Relaxed structures: R-3m Sr3P2O8(0001) on Fm-3m Rb2O(111)

3 cells of Sr3P2O8(0001) on 4 of Rb2O(111), with [1-100] along [10-1]; the film is strained by +2.1% and +2.1% in the plane and −0.9% along its normal. The learned potential PET-MAD placed the film on the substrate, for up to three pairs of terminations. DFT then relaxed up to 6 Å on each side of the interface, with the rest of the substrate held and the rest of the film rigid, and the same atoms of each slab alone.

The interface (92 O, 18 P, 40 Rb and 27 Sr atoms), relaxed in r2SCAN+rVV10:
177
Lattice="9.4834 0 0 -4.7417 8.2129 0 0 0 51.2" pbc="T T F"
Rb 2.376 1.365 6.571
Rb 7.118 1.365 6.571
Rb 0.005 5.471 6.571
Rb 4.747 5.471 6.571
O -0.007 2.737 7.741
O 4.735 2.737 7.741
O -2.378 6.844 7.741
O 2.364 6.844 7.741
Rb -2.368 4.105 8.688
Rb 2.374 4.105 8.688
Rb -4.739 8.211 8.688
Rb 0.003 8.211 8.688
Rb 0 2.737 10.654
Rb 4.742 2.737 10.654
Rb -2.371 6.843 10.654
Rb 2.371 6.843 10.654
O 0 0 11.635
O 4.742 0 11.635
O -2.371 4.106 11.635
O 2.371 4.106 11.635
Rb 2.371 1.369 12.603
Rb 7.113 1.369 12.603
Rb 0 5.475 12.603
Rb 4.742 5.475 12.603
Rb 0 0 14.539
Rb 4.742 0 14.539
Rb -2.371 4.106 14.539
Rb 2.371 4.106 14.539
O 2.371 1.369 15.507
O 7.113 1.369 15.507
O 0 5.475 15.507
O 4.742 5.475 15.507
Rb 0 2.738 16.474
Rb 4.742 2.738 16.474
Rb -2.371 6.844 16.474
Rb 2.371 6.844 16.474
Rb 2.371 1.369 18.41
Rb 7.113 1.369 18.41
Rb 0 5.475 18.41
Rb 4.742 5.475 18.41
O 0 2.738 19.378
O 4.742 2.738 19.378
O -2.371 6.844 19.378
O 2.371 6.844 19.378
Rb 0.009 8.21 20.236
Rb 9.327 0.1 20.442
Rb 2.35 3.946 20.417
Rb -2.206 4.187 20.471
Rb 1.896 6.54 22.445
Rb -2.39 7.513 22.445
Rb 5.223 2.467 22.458
O 0.029 8.205 22.987
Rb -0.06 2.749 24.33
O 0.78 0.044 24.431
O 6.674 3.446 24.434
O 1.888 4.845 24.464
Rb 4.716 5.528 24.587
Rb -1.099 5.838 24.943
Rb 7.313 0.255 25.008
Rb 3.159 2.3 25.029
Sr 6.383 3.038 26.776
Sr 1.706 5.334 26.798
Sr -3.429 8.193 26.765
O 4.302 1.429 27.242
O -0.854 1.591 27.187
O -0.64 4.089 27.233
O 4.018 4.254 27.233
O -1.001 7.189 27.228
O 1.422 2.652 27.283
O 6.156 5.545 27.325
O 3.967 6.751 27.267
O 1.4 7.929 27.338
P 4.705 0.044 27.79
P -0.04 2.77 27.795
P 4.696 5.51 27.844
O 1.449 0.045 29.169
Sr 7.849 0.094 29.223
Sr 3.232 2.699 29.219
O 6.269 2.744 29.173
O 1.432 5.45 29.178
Sr -1.505 5.615 29.216
O 4.611 0.05 29.33
O -0.113 2.734 29.318
O 4.623 5.475 29.361
P 1.51 0.043 30.696
P 6.294 2.784 30.701
P 1.525 5.491 30.702
O 0.057 0.029 31.242
O 2.25 1.316 31.192
O 7.035 1.521 31.224
O 4.83 2.771 31.228
O 7.016 4.067 31.185
O 2.285 4.237 31.206
O 2.258 6.781 31.166
O -2.472 6.994 31.19
O 0.073 5.499 31.262
Sr 4.705 0.042 31.751
Sr -0.037 2.78 31.751
Sr 4.705 5.517 31.751
Sr 7.865 0.042 33.273
Sr 3.124 2.779 33.273
Sr -1.618 5.517 33.273
O 3.011 0.069 33.817
O 0.786 1.298 33.82
O 5.577 1.495 33.819
O 7.753 2.807 33.817
O 5.528 4.036 33.82
O 0.836 4.233 33.819
O 3.011 5.545 33.817
O 0.786 6.774 33.82
O -3.906 6.971 33.819
P 1.545 0.042 34.333
P 6.286 2.78 34.333
P 1.545 5.517 34.333
O 7.869 0.039 35.68
O 3.128 2.776 35.68
O -1.614 5.514 35.68
Sr 4.704 0.042 35.771
Sr -0.038 2.78 35.771
Sr 4.704 5.518 35.771
O 1.547 0.041 35.862
O 6.289 2.779 35.862
O 1.547 5.516 35.862
P 7.867 0.041 37.209
P 3.125 2.779 37.209
P -1.616 5.516 37.209
O 6.401 0.013 37.722
O 8.575 1.326 37.722
O 3.883 1.524 37.726
O 1.659 2.75 37.722
O 3.833 4.064 37.722
O -0.858 4.261 37.726
O -3.083 5.488 37.722
O -0.908 6.801 37.722
O 3.883 6.999 37.726
Sr 1.544 0.042 38.271
Sr 6.286 2.78 38.271
Sr 1.544 5.517 38.271
Sr 4.704 0.042 39.793
Sr -0.037 2.779 39.793
Sr 4.704 5.517 39.793
O 9.333 0.051 40.319
O 7.123 1.307 40.322
O 2.4 1.503 40.318
O 4.591 2.789 40.319
O 2.382 4.044 40.322
O -2.342 4.241 40.318
O -0.15 5.526 40.319
O -2.36 6.782 40.322
O 2.4 6.978 40.318
P 7.866 0.041 40.817
P 3.124 2.778 40.817
P -1.617 5.516 40.817
O 4.708 0.028 42.19
O -0.034 2.765 42.19
O 4.708 5.503 42.19
Sr 1.543 0.048 42.349
Sr 6.284 2.786 42.349
Sr 1.543 5.523 42.349
O 7.868 0.036 42.35
O 3.126 2.774 42.35
O -1.616 5.512 42.35
P 4.705 0.04 43.73
P -0.036 2.777 43.73
P 4.705 5.515 43.73
O 3.252 -0.001 44.259
O 5.394 1.322 44.255
O 0.727 1.544 44.267
O -1.49 2.737 44.259
O 0.652 4.059 44.255
O 5.469 4.281 44.267
O 3.252 5.474 44.259
O 5.393 6.797 44.255
O 0.727 7.019 44.267
Sr 7.867 0.042 44.626
Sr 3.125 2.779 44.626
Sr -1.616 5.517 44.626

The strained slab of R-3m Sr3P2O8(0001) alone (72 O, 18 P and 27 Sr atoms), relaxed in r2SCAN+rVV10:
117
Lattice="9.4834 0 0 -4.7417 8.2129 0 0 0 30.72" pbc="T T F"
Sr 1.552 0.047 6.506
Sr 6.296 2.783 6.506
Sr 1.552 5.519 6.505
O -0.682 1.492 6.803
O 4.061 4.229 6.801
O -0.68 6.966 6.801
O 6.163 0.136 6.908
O 3.912 1.263 6.883
O 1.421 2.87 6.91
O -0.827 4.003 6.882
O 6.163 5.609 6.91
O 3.913 6.739 6.881
P 4.699 0.034 7.395
P -0.043 2.772 7.397
P 4.698 5.51 7.395
Sr 7.917 0.093 8.789
O 6.224 2.73 8.778
Sr 3.178 2.834 8.788
O 1.485 5.468 8.778
Sr -1.565 5.572 8.788
O -3.258 8.204 8.779
O -0.105 2.705 8.934
O 4.636 5.441 8.932
O -0.104 8.177 8.933
P 1.531 0.033 10.312
P 6.272 2.771 10.312
P 1.531 5.509 10.312
O 0.071 0.03 10.833
O 2.264 1.315 10.774
O 7.019 1.511 10.814
O 4.813 2.768 10.834
O 7.006 4.053 10.775
O 2.278 4.248 10.814
O 0.071 5.505 10.833
O 2.264 6.79 10.776
O -2.464 6.986 10.815
Sr 4.701 0.043 11.339
Sr -0.04 2.78 11.339
Sr 4.701 5.518 11.339
Sr 7.862 0.043 12.861
Sr 3.12 2.78 12.861
Sr -1.622 5.518 12.861
O 3.007 0.07 13.405
O 0.783 1.299 13.409
O 5.574 1.496 13.408
O 7.749 2.808 13.405
O 5.524 4.037 13.409
O 0.832 4.234 13.408
O 3.007 5.545 13.405
O 0.783 6.774 13.409
O -3.91 6.971 13.408
P 1.541 0.043 13.921
P 6.283 2.78 13.921
P 1.541 5.518 13.921
O 7.866 0.04 15.268
O 3.124 2.777 15.268
O -1.618 5.515 15.268
Sr 4.7 0.043 15.36
Sr -0.042 2.781 15.36
Sr 4.7 5.518 15.36
O 1.543 0.042 15.451
O 6.285 2.78 15.451
O 1.543 5.517 15.451
P 7.863 0.042 16.798
P 3.122 2.779 16.798
P -1.62 5.517 16.798
O 6.397 0.013 17.311
O 8.571 1.327 17.311
O 3.88 1.524 17.314
O 1.655 2.751 17.311
O 3.83 4.064 17.311
O -0.862 4.262 17.314
O -3.087 5.489 17.311
O -0.912 6.802 17.311
O 3.88 7 17.314
Sr 1.54 0.043 17.859
Sr 6.282 2.78 17.859
Sr 1.54 5.518 17.859
Sr 4.701 0.043 19.381
Sr -0.041 2.78 19.381
Sr 4.701 5.518 19.381
O 9.329 0.052 19.908
O 7.12 1.307 19.911
O 2.396 1.504 19.907
O 4.588 2.789 19.908
O 2.378 4.045 19.911
O -2.346 4.241 19.907
O -0.154 5.527 19.908
O -2.364 6.783 19.911
O 2.396 6.979 19.907
P 7.862 0.041 20.405
P 3.121 2.779 20.405
P -1.621 5.517 20.405
O 4.705 0.029 21.778
O -0.037 2.766 21.778
O 4.705 5.504 21.778
Sr 1.539 0.049 21.937
O 7.864 0.037 21.939
O 3.122 2.775 21.939
Sr 6.281 2.786 21.937
O -1.619 5.512 21.939
Sr 1.539 5.524 21.937
P 4.702 0.041 23.319
P -0.04 2.778 23.319
P 4.702 5.516 23.319
O 3.248 0 23.847
O 5.39 1.323 23.844
O -1.493 2.737 23.847
O 0.648 4.06 23.844
O 3.248 5.475 23.847
O 5.39 6.798 23.844
O 0.723 1.544 23.856
O 5.465 4.282 23.856
O 0.723 7.02 23.856
Sr 7.863 0.042 24.215
Sr 3.122 2.78 24.215
Sr -1.62 5.518 24.215
